Relaxed surfaces of HfNi4As2 (P42/mnm)

Miller indices refer to the conventional cell with roughly a = 7.0 Å, c = 3.7 Å. A slab's termination, or an adsorbate's site, needn't be the most stable one. Unless it was free, the lattice is the bulk crystal's, which may come from another functional.

A (211) slab (16 As, 8 Hf and 32 Ni atoms), relaxed in r2SCAN:
56
Lattice="7.9282 0 0 -3.4833 9.5994 0 0 0 23.795" pbc="T T F"
As 3.942 2.009 7.463
As -0.044 1.421 7.729
Ni 1.509 9.554 7.704
Ni 1.834 2.696 8.189
Ni 2.947 6.993 8.154
As 0.729 7.475 8.233
Ni 1.382 5.207 8.413
Ni -0.435 3.625 8.478
Hf -1.184 9.515 8.528
Hf 4.326 4.506 8.588
Ni -1.003 5.98 8.561
As 5.079 7.312 8.694
Ni 5.856 1.809 8.958
Ni 3.716 9.245 9.055
Ni 3.506 1.967 9.895
As 2.174 3.909 10.132
Ni 1.305 9.298 10.07
As 6.193 3.65 10.398
Ni -0.265 7.47 10.497
Hf 0.451 1.863 10.598
Ni 0.12 4.995 10.556
Ni 5.628 5.959 10.649
Hf 2.588 6.771 10.61
Ni -2.677 8.4 10.878
As 2.734 0.091 11.178
Ni 4.123 4.075 11.377
As 3.227 9.399 11.366
Ni 5.407 1.745 11.453
Ni 1.741 4.37 12.342
Ni 3.025 2.04 12.418
As 0.438 6.315 12.429
As 4.414 6.024 12.617
Ni -1.586 7.314 12.917
Ni 1.52 0.156 13.146
Ni 7.028 1.12 13.239
Hf -1.231 4.252 13.197
Hf 1.077 8.943 13.185
Ni 3.93 8.244 13.298
As 0.956 2.465 13.397
As 4.974 2.206 13.663
Ni 2.359 6.416 13.724
Ni 3.642 4.148 13.9
Ni -0.051 6.469 14.74
Ni 1.292 4.306 14.837
As -1.414 8.402 15.101
Ni 0.223 0.135 15.234
Hf 2.823 1.609 15.207
Ni -0.345 2.49 15.317
Hf 4.849 6.199 15.267
Ni 5.766 0.908 15.382
Ni 5.314 3.419 15.606
As 2.936 8.24 15.562
Ni 0.718 8.721 15.641
As -0.736 4.694 16.066
Ni 2.156 6.161 16.091
As 3.206 4.106 16.332

A (211) slab with H added as an adsorbate (16 As, 1 H, 8 Hf and 32 Ni atoms), relaxed in r2SCAN with the first 28 atoms held:
57
Lattice="7.9282 0 0 -3.4833 9.5994 0 0 0 23.795" pbc="T T F"
As 3.942 2.009 6.213
As -0.044 1.421 6.479
Ni 1.509 9.554 6.454
Ni 1.834 2.696 6.939
Ni 2.947 6.993 6.904
As 0.729 7.475 6.983
Ni -0.435 3.625 7.228
Ni 1.382 5.207 7.163
Hf 4.326 4.506 7.338
Ni -1.003 5.98 7.311
Hf -1.184 9.515 7.278
As 5.079 7.312 7.444
Ni 5.856 1.809 7.708
Ni 3.716 9.245 7.805
Ni 3.506 1.967 8.645
Ni 1.305 9.298 8.82
As 2.174 3.909 8.882
As 6.193 3.65 9.148
Ni -0.265 7.47 9.247
Hf 0.451 1.863 9.348
Ni 0.12 4.995 9.306
Ni 5.628 5.959 9.399
Hf 2.588 6.771 9.36
Ni -2.677 8.4 9.628
As 2.734 0.091 9.928
Ni 4.123 4.075 10.127
As 3.227 9.399 10.116
Ni 5.407 1.745 10.203
Ni 1.752 4.374 11.081
Ni 3.031 2.036 11.173
As 0.446 6.313 11.173
As 4.418 6.03 11.369
Ni -1.577 7.315 11.633
Ni 1.504 0.164 11.89
Hf 1.078 8.953 11.938
Ni 7.019 1.114 11.999
Hf -1.226 4.245 11.957
As 0.937 2.476 12.119
Ni 3.951 8.265 12.096
As 4.969 2.19 12.426
Ni 2.371 6.418 12.463
Ni 3.643 4.139 12.643
Ni -0.041 6.464 13.473
Ni 1.297 4.323 13.558
As -1.409 8.372 13.791
Hf 2.731 1.614 13.975
Hf 4.853 6.189 14.018
Ni 0.243 0.108 14.088
Ni 5.763 0.91 14.147
Ni -0.286 2.478 14.146
Ni 5.316 3.415 14.345
As 2.919 8.232 14.308
Ni 0.702 8.733 14.385
As -0.736 4.694 14.802
Ni 2.148 6.159 14.831
H 0.773 1.38 14.961
As 3.209 4.109 15.072

A (211) slab with H added as an adsorbate (16 As, 1 H, 8 Hf and 32 Ni atoms), relaxed in r2SCAN with the first 28 atoms held:
57
Lattice="7.9282 0 0 -3.4833 9.5994 0 0 0 23.795" pbc="T T F"
As 3.942 2.009 6.213
As -0.044 1.421 6.479
Ni 1.509 9.554 6.454
Ni 1.834 2.696 6.939
Ni 2.947 6.993 6.904
As 0.729 7.475 6.983
Ni -0.435 3.625 7.228
Ni 1.382 5.207 7.163
Hf 4.326 4.506 7.338
Ni -1.003 5.98 7.311
Hf -1.184 9.515 7.278
As 5.079 7.312 7.444
Ni 5.856 1.809 7.708
Ni 3.716 9.245 7.805
Ni 3.506 1.967 8.645
Ni 1.305 9.298 8.82
As 2.174 3.909 8.882
As 6.193 3.65 9.148
Ni -0.265 7.47 9.247
Hf 0.451 1.863 9.348
Ni 0.12 4.995 9.306
Ni 5.628 5.959 9.399
Hf 2.588 6.771 9.36
Ni -2.677 8.4 9.628
As 2.734 0.091 9.928
Ni 4.123 4.075 10.127
As 3.227 9.399 10.116
Ni 5.407 1.745 10.203
Ni 1.738 4.356 11.084
Ni 3.045 2.026 11.189
As 0.442 6.317 11.172
As 4.419 6.021 11.367
Ni -1.584 7.319 11.656
Ni 1.507 0.155 11.897
Hf -1.226 4.26 11.941
Hf 1.073 8.958 11.932
Ni 7.032 1.109 11.985
As 0.954 2.454 12.147
Ni 3.937 8.246 12.054
As 5.002 2.196 12.439
Ni 2.365 6.396 12.469
Ni 3.637 4.136 12.644
Ni -0.051 6.489 13.475
Ni 1.281 4.303 13.562
As -1.429 8.402 13.844
Ni 0.206 0.111 14.042
Hf 2.831 1.613 13.962
Hf 4.849 6.189 14.017
Ni -0.31 2.514 14.12
Ni 5.786 0.906 14.201
As 2.893 8.176 14.247
Ni 5.311 3.454 14.358
Ni 0.7 8.739 14.383
As -0.727 4.722 14.806
Ni 2.094 6.135 14.846
H 7.316 1.176 15.022
As 3.197 4.113 15.08

A (211) slab with H added as an adsorbate (16 As, 1 H, 8 Hf and 32 Ni atoms), relaxed in r2SCAN with the first 28 atoms held:
57
Lattice="7.9282 0 0 -3.4833 9.5994 0 0 0 23.795" pbc="T T F"
As 3.942 2.009 6.213
As -0.044 1.421 6.479
Ni 1.509 9.554 6.454
Ni 1.834 2.696 6.939
Ni 2.947 6.993 6.904
As 0.729 7.475 6.983
Ni -0.435 3.625 7.228
Ni 1.382 5.207 7.163
Hf 4.326 4.506 7.338
Ni -1.003 5.98 7.311
Hf -1.184 9.515 7.278
As 5.079 7.312 7.444
Ni 5.856 1.809 7.708
Ni 3.716 9.245 7.805
Ni 3.506 1.967 8.645
Ni 1.305 9.298 8.82
As 2.174 3.909 8.882
As 6.193 3.65 9.148
Ni -0.265 7.47 9.247
Hf 0.451 1.863 9.348
Ni 0.12 4.995 9.306
Ni 5.628 5.959 9.399
Hf 2.588 6.771 9.36
Ni -2.677 8.4 9.628
As 2.734 0.091 9.928
Ni 4.123 4.075 10.127
As 3.227 9.399 10.116
Ni 5.407 1.745 10.203
Ni 1.746 4.357 11.102
Ni 3.007 2.052 11.175
As 0.439 6.311 11.162
As 4.416 6.027 11.368
Ni -1.587 7.329 11.649
Ni 1.502 0.169 11.883
Hf -1.247 4.265 11.948
Hf 1.074 8.943 11.923
Ni 7.014 1.126 11.994
Ni 3.922 8.248 12.053
As 0.929 2.467 12.177
As 4.966 2.208 12.411
Ni 2.36 6.407 12.463
Ni 3.669 4.151 12.669
Ni -0.028 6.512 13.446
Ni 1.275 4.308 13.595
As -1.423 8.404 13.832
Ni 0.228 0.143 13.971
Hf 2.828 1.611 13.962
Hf 4.841 6.213 14.024
Ni -0.339 2.514 14.147
Ni 5.746 0.914 14.18
As 2.928 8.26 14.31
Ni 5.286 3.391 14.433
Ni 0.707 8.727 14.375
As -0.757 4.779 14.772
Ni 2.128 6.194 14.831
H 6.239 2.171 15.126
As 3.179 4.139 15.078

A (211) slab with S added as an adsorbate (16 As, 8 Hf, 32 Ni and 1 S atoms), relaxed in r2SCAN with the first 28 atoms held:
57
Lattice="7.9282 0 0 -3.4833 9.5994 0 0 0 23.795" pbc="T T F"
As 3.942 2.009 6.213
As -0.044 1.421 6.479
Ni 1.509 9.554 6.454
Ni 1.834 2.696 6.939
Ni 2.947 6.993 6.904
As 0.729 7.475 6.983
Ni -0.435 3.625 7.228
Ni 1.382 5.207 7.163
Hf 4.326 4.506 7.338
Ni -1.003 5.98 7.311
Hf -1.184 9.515 7.278
As 5.079 7.312 7.444
Ni 5.856 1.809 7.708
Ni 3.716 9.245 7.805
Ni 3.506 1.967 8.645
Ni 1.305 9.298 8.82
As 2.174 3.909 8.882
As 6.193 3.65 9.148
Ni -0.265 7.47 9.247
Hf 0.451 1.863 9.348
Ni 0.12 4.995 9.306
Ni 5.628 5.959 9.399
Hf 2.588 6.771 9.36
Ni -2.677 8.4 9.628
As 2.734 0.091 9.928
Ni 4.123 4.075 10.127
As 3.227 9.399 10.116
Ni 5.407 1.745 10.203
Ni 1.738 4.344 11.08
Ni 3.029 2.038 11.16
As 0.452 6.302 11.167
As 4.413 6.019 11.371
Ni -1.574 7.304 11.594
Ni 1.489 0.155 11.883
Hf -1.232 4.225 11.939
Hf 1.079 8.96 11.948
Ni 7.009 1.117 12.024
Ni 3.933 8.255 12.085
As 0.945 2.45 12.151
As 4.95 2.171 12.439
Ni 2.362 6.4 12.467
Ni 3.63 4.13 12.635
Ni 1.284 4.313 13.549
Ni -0.057 6.441 13.455
As -1.406 8.347 13.721
Hf 4.847 6.206 14.012
Ni 0.215 0.006 14.115
Hf 2.701 1.619 14.106
Ni 5.724 0.89 14.169
Ni -0.294 2.459 14.207
Ni 5.295 3.402 14.341
As 2.885 8.184 14.299
Ni 0.68 8.697 14.39
As -0.765 4.689 14.786
Ni 2.058 6.154 14.839
As 3.226 4.177 15.058
S 0.867 1.351 15.711

A (211) slab with S added as an adsorbate (16 As, 8 Hf, 32 Ni and 1 S atoms), relaxed in r2SCAN with the first 28 atoms held:
57
Lattice="7.9282 0 0 -3.4833 9.5994 0 0 0 23.795" pbc="T T F"
As 3.942 2.009 6.213
As -0.044 1.421 6.479
Ni 1.509 9.554 6.454
Ni 1.834 2.696 6.939
Ni 2.947 6.993 6.904
As 0.729 7.475 6.983
Ni -0.435 3.625 7.228
Ni 1.382 5.207 7.163
Hf 4.326 4.506 7.338
Ni -1.003 5.98 7.311
Hf -1.184 9.515 7.278
As 5.079 7.312 7.444
Ni 5.856 1.809 7.708
Ni 3.716 9.245 7.805
Ni 3.506 1.967 8.645
Ni 1.305 9.298 8.82
As 2.174 3.909 8.882
As 6.193 3.65 9.148
Ni -0.265 7.47 9.247
Hf 0.451 1.863 9.348
Ni 0.12 4.995 9.306
Ni 5.628 5.959 9.399
Hf 2.588 6.771 9.36
Ni -2.677 8.4 9.628
As 2.734 0.091 9.928
Ni 4.123 4.075 10.127
As 3.227 9.399 10.116
Ni 5.407 1.745 10.203
Ni 1.744 4.346 11.075
Ni 3.018 2.028 11.183
As 0.444 6.315 11.161
As 4.428 6.016 11.367
Ni -1.585 7.324 11.649
Ni 1.474 0.159 11.91
Hf -1.23 4.269 11.934
Hf 1.054 8.959 11.909
Ni 3.931 8.23 12.041
Ni 6.979 1.079 12.07
As 0.899 2.457 12.111
As 4.963 2.2 12.427
Ni 2.37 6.358 12.452
Ni 3.652 4.128 12.651
Ni 1.288 4.287 13.535
Ni -0.023 6.538 13.45
As -1.476 8.399 13.827
Hf 2.769 1.632 13.953
Hf 4.836 6.186 14.024
Ni 0.117 0.061 14.143
As 2.787 8.108 14.144
Ni -0.252 2.509 14.189
Ni 5.659 0.973 14.281
Ni 5.339 3.479 14.368
Ni 0.637 8.803 14.38
As -0.695 4.781 14.771
Ni 2.066 6.083 14.853
As 3.206 4.101 15.083
S 7.186 1.216 15.765
